Relaxed surfaces of PtGe (Pnma)

Miller indices refer to the conventional cell with roughly a = 5.7 Å, b = 3.7 Å, c = 6.1 Å. A slab's termination, or an adsorbate's site, needn't be the most stable one. Unless it was free, the lattice is the bulk crystal's, which may come from another functional.

A (210) slab (16 Ge and 16 Pt atoms), relaxed in RPBE:
32
Lattice="6.2204 0 0 0 9.5589 0 0 0 22.9093" pbc="T T F"
Ge 0.859 0.202 7.203
Ge 2.251 4.982 7.203
Pt 1.94 2.476 7.666
Pt 1.17 7.255 7.666
Ge 3.951 1.429 8.641
Pt 4.155 4.036 8.629
Ge 5.379 6.208 8.641
Pt 5.176 8.816 8.629
Ge 0.378 3.453 9.277
Ge 2.732 8.233 9.277
Pt 1.287 0.709 9.833
Pt 1.823 5.488 9.833
Pt 5.036 2.262 10.888
Pt 4.294 7.042 10.888
Ge 3.585 4.37 11.194
Ge 5.746 9.149 11.194
Ge 2.636 1.587 11.715
Ge 0.474 6.367 11.715
Pt 1.184 3.695 12.021
Pt 1.926 8.474 12.021
Pt 4.398 0.469 13.076
Pt 4.933 5.249 13.076
Ge 5.843 2.504 13.632
Ge 3.488 7.284 13.632
Pt 2.065 1.921 14.28
Ge 2.269 4.528 14.268
Pt 1.045 6.7 14.28
Ge 0.841 9.308 14.268
Pt 4.28 3.481 15.243
Pt 5.051 8.261 15.243
Ge 3.969 0.975 15.706
Ge 5.362 5.755 15.706

A (210) slab with H added as an adsorbate (16 Ge, 1 H and 16 Pt atoms), relaxed in RPBE with the first 20 atoms held:
33
Lattice="6.2204 0 0 0 9.5589 0 0 0 22.9093" pbc="T T F"
Ge 0.859 0.202 5.953
Ge 2.251 4.982 5.953
Pt 1.94 2.476 6.416
Pt 1.17 7.255 6.416
Ge 3.951 1.429 7.391
Pt 4.155 4.036 7.379
Ge 5.379 6.208 7.391
Pt 5.176 8.816 7.379
Ge 0.378 3.453 8.027
Ge 2.732 8.233 8.027
Pt 1.287 0.709 8.583
Pt 1.823 5.488 8.583
Pt 5.036 2.262 9.638
Pt 4.294 7.042 9.638
Ge 3.585 4.37 9.944
Ge 5.746 9.149 9.944
Ge 2.636 1.587 10.465
Ge 0.474 6.367 10.465
Pt 1.184 3.695 10.771
Pt 1.926 8.474 10.771
Pt 4.912 5.286 11.845
Pt 4.395 0.414 11.851
Ge 5.822 2.512 12.351
Ge 3.516 7.327 12.352
Pt 2.044 1.902 13.043
Ge 2.263 4.546 12.994
Pt 1.071 6.752 13.016
Ge 0.729 9.335 12.968
Pt 4.261 3.498 13.972
Pt 4.956 8.188 14.153
Ge 3.985 1.018 14.433
Ge 5.528 5.672 14.479
H 3.938 7.615 15.256
